Relaxed structures: Pm-3m SrTiO3(110) on R-3m Sb2Te3(0001)

4 cells of SrTiO3(110) on 5 of Sb2Te3(0001), with [001] along [10-10]; the film is strained by −3.0% and −5.0% in the plane and +2.6% along its normal. The learned potential PET-MAD placed the film on the substrate, for up to three pairs of terminations. DFT then relaxed up to 6 Å on each side of the interface, with the rest of the substrate held and the rest of the film rigid, and the same atoms of each slab alone.

The interface (84 O, 30 Sb, 28 Sr, 45 Te and 28 Ti atoms), relaxed in r2SCAN+rVV10:
215
Lattice="0 7.4168 0 -10.7052 -3.7084 0 0 0 64" pbc="T T F"
Te -8.559 0 7.087
Te -4.277 0 7.087
Te -10.701 3.709 7.087
Te -6.418 3.709 7.087
Te -2.136 3.709 7.087
Sb -8.56 -2.469 8.779
Sb -10.701 1.239 8.779
Sb -6.419 1.239 8.779
Sb -2.137 1.239 8.779
Sb -4.278 4.948 8.779
Te -10.703 -1.234 10.751
Te -6.421 -1.234 10.751
Te -8.562 2.474 10.751
Te -4.28 2.474 10.751
Te -2.139 6.183 10.751
Sb -8.564 0 12.718
Sb -4.282 0 12.718
Sb 0 0 12.718
Sb -6.423 3.708 12.718
Sb -2.141 3.708 12.718
Te -8.564 -2.472 14.419
Te -6.423 1.236 14.419
Te -2.141 1.236 14.419
Te -4.282 4.944 14.419
Te 0 4.944 14.419
Te -6.423 -1.236 17.448
Te -8.564 2.472 17.448
Te -4.282 2.472 17.448
Te 0 2.472 17.448
Te -2.141 6.181 17.448
Sb -8.564 0 19.149
Sb -4.282 0 19.149
Sb 0 0 19.149
Sb -6.423 3.708 19.149
Sb -2.141 3.708 19.149
Te -8.564 -2.472 21.123
Te -6.423 1.236 21.123
Te -2.141 1.236 21.123
Te -4.282 4.944 21.123
Te 0 4.944 21.123
Sb -6.423 -1.236 23.097
Sb -8.564 2.472 23.097
Sb -4.282 2.472 23.097
Sb 0 2.472 23.097
Sb -2.141 6.181 23.097
Te -8.564 0 24.798
Te -4.282 0 24.798
Te 0 0 24.798
Te -6.423 3.708 24.798
Te -2.141 3.708 24.798
Te -8.564 -2.472 27.827
Te -6.423 1.236 27.827
Te -2.141 1.236 27.827
Te -4.282 4.944 27.827
Te 0 4.944 27.827
Sb -6.423 -1.236 29.528
Sb -8.564 2.472 29.528
Sb -4.282 2.472 29.528
Sb 0 2.472 29.528
Sb -2.141 6.181 29.528
Te -8.561 -0.014 31.469
Te -4.274 -0.01 31.498
Te -10.701 3.702 31.53
Te -6.43 3.71 31.532
Te -2.143 3.7 31.49
Sb -10.704 1.23 33.45
Sb -8.565 -2.51 33.528
Sb -6.425 1.229 33.463
Sb -2.135 1.213 33.513
Sb -4.284 4.915 33.48
Te -8.566 2.451 35.142
Te -2.098 6.163 35.144
Te -6.393 -1.258 35.18
Te -4.319 2.448 35.165
Te -0.025 2.448 35.217
O -8.06 0.619 37.767
O -2.71 0.647 37.769
O -8.059 4.315 37.772
O -2.71 4.287 37.765
O -4.58 -1.241 38.543
O -9.987 2.467 38.473
O -4.606 2.467 38.595
O -9.896 -1.24 38.669
Ti -9.478 -3.118 38.788
Ti -9.478 0.636 38.789
Ti -4.127 0.615 38.788
Ti -4.126 4.319 38.786
Sr -6.981 -1.241 38.896
Sr -6.978 2.467 38.945
Sr -1.606 2.467 38.922
Sr -1.644 6.176 38.902
O -5.779 0.599 40.231
O -0.427 0.58 40.228
O -5.779 4.336 40.231
O -0.427 4.355 40.228
O -3.157 0.602 40.348
O -8.509 0.699 40.347
O -8.51 4.237 40.349
O -3.156 4.333 40.346
O -7.161 -1.241 41.621
O -1.745 2.468 41.634
Sr -9.714 -1.241 41.693
Sr -4.359 -1.241 41.721
Ti -6.994 0.612 41.676
Ti -1.641 0.61 41.673
Sr -9.713 2.468 41.749
O -7.058 2.467 41.711
Sr -4.356 2.468 41.719
Ti -6.994 4.323 41.675
Ti -1.641 4.325 41.673
O -1.767 6.176 41.701
O -8.381 0.613 43.131
O -5.711 0.581 43.081
O -3.029 0.63 43.131
O -0.357 0.623 43.08
O -8.381 4.322 43.132
O -3.029 4.305 43.131
O -0.357 4.313 43.08
O -5.711 4.354 43.081
Ti -9.717 -3.095 44.519
O -9.717 -1.241 44.519
Sr -7.041 -1.241 44.519
O -4.365 -1.241 44.519
Ti -9.717 0.613 44.519
Ti -4.365 0.613 44.519
O -9.717 2.468 44.519
Sr -7.041 2.468 44.519
O -4.365 2.468 44.519
Sr -1.689 2.468 44.519
Ti -4.365 4.322 44.519
Sr -1.689 6.176 44.519
O -8.379 0.613 45.935
O -5.703 0.613 45.935
O -3.027 0.613 45.935
O -0.35 0.613 45.935
O -8.379 4.322 45.935
O -5.703 4.322 45.935
O -3.027 4.322 45.935
O -0.35 4.322 45.935
Sr -9.717 -1.241 47.351
O -7.041 -1.241 47.351
Sr -4.365 -1.241 47.351
Ti -7.041 0.613 47.351
Ti -1.689 0.613 47.351
Sr -9.717 2.468 47.351
O -7.041 2.468 47.351
Sr -4.365 2.468 47.351
O -1.689 2.468 47.351
Ti -7.041 4.322 47.351
Ti -1.689 4.322 47.351
O -1.689 6.176 47.351
O -8.379 0.613 48.767
O -5.703 0.613 48.767
O -3.027 0.613 48.767
O -0.35 0.613 48.767
O -8.379 4.322 48.767
O -5.703 4.322 48.767
O -3.027 4.322 48.767
O -0.35 4.322 48.767
Ti -9.717 -3.095 50.183
O -9.717 -1.241 50.183
Sr -7.041 -1.241 50.183
O -4.365 -1.241 50.183
Ti -9.717 0.613 50.183
Ti -4.365 0.613 50.183
O -9.717 2.468 50.183
Sr -7.041 2.468 50.183
O -4.365 2.468 50.183
Sr -1.689 2.468 50.183
Ti -4.365 4.322 50.183
Sr -1.689 6.176 50.183
O -8.379 0.613 51.599
O -5.703 0.613 51.599
O -3.027 0.613 51.599
O -0.35 0.613 51.599
O -8.379 4.322 51.599
O -5.703 4.322 51.599
O -3.027 4.322 51.599
O -0.35 4.322 51.599
Sr -9.683 -1.241 52.973
O -7.086 -1.24 53.034
Sr -4.331 -1.241 52.973
Ti -6.969 0.615 53.03
Ti -1.617 0.615 53.03
Sr -9.683 2.468 52.973
O -7.086 2.468 53.034
Sr -4.331 2.468 52.973
O -1.733 2.468 53.034
Ti -6.969 4.323 53.03
Ti -1.617 4.323 53.03
O -1.733 6.177 53.034
O -8.481 0.612 54.374
O -3.129 0.612 54.374
O -8.481 4.321 54.374
O -3.129 4.321 54.374
O -5.748 0.616 54.462
O -0.396 0.616 54.462
O -5.748 4.324 54.462
O -0.396 4.324 54.462
Sr -6.945 -1.238 55.764
Sr -6.945 2.47 55.764
Sr -1.593 2.47 55.764
Sr -1.593 6.178 55.764
Ti -9.432 -3.093 55.945
Ti -9.432 0.615 55.945
Ti -4.08 0.615 55.945
Ti -4.08 4.324 55.945
O -9.923 -1.238 56.189
O -4.57 -1.238 56.189
O -9.923 2.47 56.189
O -4.57 2.47 56.189
O -8.01 0.615 56.947
O -2.657 0.615 56.947
O -8.01 4.323 56.947
O -2.657 4.323 56.947

The strained slab of Pm-3m SrTiO3(110) alone (84 O, 28 Sr and 28 Ti atoms), relaxed in r2SCAN+rVV10:
140
Lattice="0 7.4168 0 -10.7052 -3.7084 0 0 0 33.6" pbc="T T F"
O -8.031 0.615 7.213
O -2.679 0.615 7.213
O -8.031 4.324 7.213
O -2.679 4.324 7.213
O -9.944 -1.239 7.97
O -4.591 -1.239 7.97
O -9.944 2.469 7.97
O -4.591 2.469 7.97
Ti -9.457 -3.093 8.206
Ti -9.457 0.615 8.206
Ti -4.104 0.615 8.206
Ti -4.104 4.324 8.206
Sr -6.968 -1.239 8.382
Sr -6.968 2.469 8.382
Sr -1.615 2.469 8.382
Sr -1.615 6.178 8.382
O -5.764 0.615 9.682
O -0.411 0.615 9.682
O -5.764 4.324 9.682
O -0.411 4.324 9.682
O -8.501 0.615 9.783
O -3.148 0.615 9.783
O -8.501 4.323 9.783
O -3.148 4.323 9.783
O -7.105 -1.239 11.111
Ti -6.984 0.615 11.118
Ti -1.632 0.615 11.118
O -7.105 2.469 11.111
O -1.753 2.469 11.111
Ti -6.984 4.323 11.118
Ti -1.632 4.323 11.118
O -1.752 6.178 11.111
Sr -9.701 -1.239 11.167
Sr -4.349 -1.239 11.167
Sr -9.701 2.469 11.167
Sr -4.349 2.469 11.167
O -5.706 0.615 12.53
O -0.353 0.615 12.53
O -5.706 4.323 12.53
O -0.353 4.323 12.53
O -8.377 0.615 12.576
O -3.024 0.615 12.576
O -8.377 4.323 12.576
O -3.024 4.323 12.576
Ti -9.71 -3.094 13.964
O -9.71 -1.24 13.964
Sr -7.034 -1.24 13.964
O -4.357 -1.24 13.964
Ti -9.71 0.615 13.964
Ti -4.357 0.615 13.964
O -9.71 2.469 13.964
Sr -7.034 2.469 13.964
O -4.357 2.469 13.964
Sr -1.681 2.469 13.964
Ti -4.357 4.323 13.964
Sr -1.681 6.177 13.964
O -8.372 0.615 15.38
O -5.696 0.615 15.38
O -3.019 0.615 15.38
O -0.343 0.615 15.38
O -8.372 4.323 15.38
O -5.696 4.323 15.38
O -3.019 4.323 15.38
O -0.343 4.323 15.38
Sr -9.71 -1.24 16.797
O -7.034 -1.24 16.797
Sr -4.357 -1.24 16.797
Ti -7.034 0.615 16.797
Ti -1.681 0.615 16.797
Sr -9.71 2.469 16.797
O -7.034 2.469 16.797
Sr -4.357 2.469 16.797
O -1.681 2.469 16.797
Ti -7.034 4.323 16.797
Ti -1.681 4.323 16.797
O -1.681 6.177 16.797
O -8.372 0.615 18.213
O -5.696 0.615 18.213
O -3.019 0.615 18.213
O -0.343 0.615 18.213
O -8.372 4.323 18.213
O -5.696 4.323 18.213
O -3.019 4.323 18.213
O -0.343 4.323 18.213
Ti -9.71 -3.094 19.629
O -9.71 -1.24 19.629
Sr -7.034 -1.24 19.629
O -4.357 -1.24 19.629
Ti -9.71 0.615 19.629
Ti -4.357 0.615 19.629
O -9.71 2.469 19.629
Sr -7.034 2.469 19.629
O -4.357 2.469 19.629
Sr -1.681 2.469 19.629
Ti -4.357 4.323 19.629
Sr -1.681 6.177 19.629
O -8.372 0.615 21.045
O -5.696 0.615 21.045
O -3.019 0.615 21.045
O -0.343 0.615 21.045
O -8.372 4.323 21.045
O -5.696 4.323 21.045
O -3.019 4.323 21.045
O -0.343 4.323 21.045
Sr -9.676 -1.24 22.419
Sr -4.324 -1.24 22.419
Sr -9.676 2.469 22.419
Sr -4.324 2.469 22.419
O -7.079 -1.239 22.48
Ti -6.962 0.616 22.475
Ti -1.609 0.616 22.475
O -7.079 2.47 22.48
O -1.726 2.47 22.48
Ti -6.962 4.324 22.475
Ti -1.609 4.324 22.475
O -1.726 6.178 22.48
O -8.474 0.614 23.819
O -3.121 0.614 23.819
O -8.474 4.322 23.819
O -3.121 4.322 23.819
O -5.741 0.617 23.908
O -0.388 0.617 23.908
O -5.741 4.325 23.908
O -0.388 4.325 23.908
Sr -6.938 -1.237 25.21
Sr -6.938 2.471 25.21
Sr -1.586 2.471 25.21
Sr -1.586 6.18 25.21
Ti -9.425 -3.092 25.391
Ti -9.425 0.616 25.391
Ti -4.072 0.616 25.391
Ti -4.072 4.325 25.391
O -9.915 -1.237 25.635
O -4.563 -1.237 25.635
O -9.915 2.472 25.635
O -4.563 2.472 25.635
O -8.002 0.616 26.393
O -2.65 0.616 26.393
O -8.002 4.324 26.393
O -2.65 4.324 26.393
